Relaxed structures from a DFT study of interstitial H in amorphous In-Ga oxide (In:Ga = 1:5)

They can include metastable forms and reference structures, such as a clean host or a free molecule. Learned potentials proposed many of the starting structures, and made any amorphous part.

A periodic cell (Ga60HIn12O108, charge -1), relaxed in HSE06:
181
Lattice="12.9771 0 0 0 12.9771 0 0 0 12.9771" pbc="T T T"
Ga 7.89 2.016 0.078
O 6.432 3.197 0.094
O 11.219 5.314 0.141
Ga 11.395 7.247 0.102
Ga 2.603 8.191 0.094
Ga 8.303 9.335 0.128
O 4.152 4.362 0.163
O 12.415 10.084 0.172
O 11.951 2.443 0.308
Ga 12.829 4.145 0.449
In 10.852 11.383 0.507
Ga 4.952 5.947 0.636
O 1.525 3.141 0.711
O 8.363 5.692 0.722
O 2.188 12.662 0.712
O 9.422 2.764 0.934
Ga 2.447 4.864 0.943
O 3.239 6.653 0.877
O 9.967 8.062 0.932
O 5.029 12.193 0.922
Ga 9.784 4.572 1.096
O 3.983 1.683 1.201
In 7.292 12.06 1.192
O 12.687 7.644 1.372
O 7.457 8.14 1.355
O 1.999 9.339 1.445
O 8.932 10.6 1.497
Ga 5.564 2.519 1.575
Ga 10.912 1.725 1.68
O 4.779 9.476 1.693
O 6.976 1.224 1.778
Ga 0.075 9.515 1.889
Ga 2.481 2.375 2.038
Ga 8.921 6.997 2.032
O 10.793 12.89 1.98
O 12.932 4.824 2.211
O 5.6 6.377 2.284
Ga 5.96 8.246 2.348
O 0.314 11.481 2.436
Ga 1.824 12.419 2.471
O 3.032 4.075 2.621
Ga 3.255 9.663 2.715
O 9.775 5.374 2.795
Ga 0.095 6.627 2.835
Ga 4.869 12.306 2.772
O 11.231 10.195 2.858
O 6.164 3.549 2.957
Ga 9.475 9.753 3.089
O 6.52 11.514 3.061
O 3.259 11.468 3.193
O 1.826 1.14 3.297
O 11.647 2.241 3.266
O 1.868 6.43 3.391
Ga 11.755 11.921 3.433
O 9.027 8.022 3.604
O 0.448 8.662 3.627
Ga 5.866 5.181 3.696
O 4.992 0.825 3.786
In 7.089 1.836 3.893
O 8.994 2.55 3.866
In 12.447 3.998 4.068
O 6.241 8.524 4.113
O 3.52 8.655 4.214
Ga 2.638 4.934 4.269
O 12.229 6.074 4.428
O 7.4 5.86 4.532
O 8.851 10.638 4.598
Ga 10.428 1.753 4.724
In 9.172 4.625 4.687
Ga 1.977 7.717 4.746
O 1.389 3.567 4.815
O 4.444 5.143 4.816
Ga 7.201 11.452 4.779
O 10.895 12.934 4.755
Ga 7.686 7.674 4.888
Ga 1.564 1.74 5.097
O 12.793 11.313 5.055
O 7.529 0.251 5.205
Ga 12.746 9.494 5.161
Ga 4.931 9.082 5.45
O 10.949 3.478 5.483
Ga 4.766 1.082 5.579
O 5.888 2.525 5.592
O 5.864 10.684 5.735
O 2.353 6.155 5.855
O 11.275 8.592 5.869
Ga 11.624 6.776 5.997
O 0.114 1.168 6.06
O 3.01 1.329 6.129
O 1.206 8.732 6.081
O 8.407 3.664 6.344
Ga 11.886 12.435 6.288
O 8.141 8.51 6.423
O 10.092 5.882 6.465
In 9.493 10.033 6.537
O 5.477 7.671 6.581
O 3.674 9.962 6.642
O 9.914 1.348 6.676
In 4.392 5.943 6.765
Ga 8.258 0.566 6.888
Ga 6.79 3.2 7.014
O 4.987 12.975 7.024
Ga 10.095 3.127 7.21
O 11.153 10.924 7.197
O 8.318 11.779 7.332
O 12.802 6.409 7.389
Ga 4.78 11.202 7.4
Ga 2.312 9.284 7.629
Ga 1.634 6.025 7.653
O 5.779 4.561 7.76
H 10.822 8.347 7.824
Ga 0.064 1.6 7.901
Ga 3.349 0.769 7.997
O 7.323 1.708 8.05
O 3.08 4.769 7.963
O 2.631 7.5 8.125
In 6.886 8.348 8.126
O 12.298 12.896 8.128
O 11.855 3.002 8.15
Ga 9.699 5.892 8.289
In 0.006 10.387 8.276
O 8.069 6.614 8.513
O 5.95 10.299 8.526
O 1.772 1.734 8.601
O 9.293 3.986 8.698
O 10.66 7.876 8.655
O 3.374 12.044 8.736
O 4.547 1.965 8.753
Ga 7.513 11.162 8.857
O 8.56 9.66 8.983
Ga 4.061 3.702 9.078
Ga 12.341 6.976 9.202
In 6.703 5.446 9.469
O 11.155 5.588 9.534
O 5.714 7.295 9.54
O 0.274 8.557 9.522
O 2.978 9.451 9.543
O 1.014 6.039 9.606
Ga 11.868 3.909 9.772
In 6.303 1.367 9.898
Ga 11.785 12.524 9.904
Ga 2.064 7.83 9.999
O 11.726 10.669 10.091
O 7.393 12.463 10.128
O 5.531 3.929 10.279
Ga 2.918 11.108 10.29
O 12.79 1.118 10.36
In 9.945 9.123 10.432
Ga 1.575 2.122 10.454
Ga 8.998 3.517 10.476
O 10.282 0.352 10.61
O 2.978 3.537 10.666
O 0.453 3.635 10.684
O 8.194 5.128 10.934
O 3.207 6.532 10.869
O 10.701 3.103 10.972
Ga 1.829 5.053 10.961
O 7.933 2.17 11.083
Ga 4.771 7.486 11.05
O 1.189 11.153 11.074
Ga 8.832 12.432 11.274
O 11.511 8.091 11.427
Ga 12.955 9.53 11.375
O 2.249 0.792 11.503
O 5.008 1.396 11.602
O 8.403 8.145 11.629
Ga 11.525 1.545 11.679
O 4.031 11.561 11.696
O 1.389 8.336 11.758
Ga 4.898 3.243 11.873
O 9.489 10.744 11.867
Ga 7.846 6.475 12.147
O 5.953 6.529 12.203
O 4.208 8.819 12.194
Ga 0.988 12.579 12.26
O 12.136 12.815 12.467
Ga 3.816 0.286 12.646
O 1.122 5.378 12.655
O 6.819 10.494 12.781
O 8.489 0.221 12.895
Ga 4.98 10.43 12.882
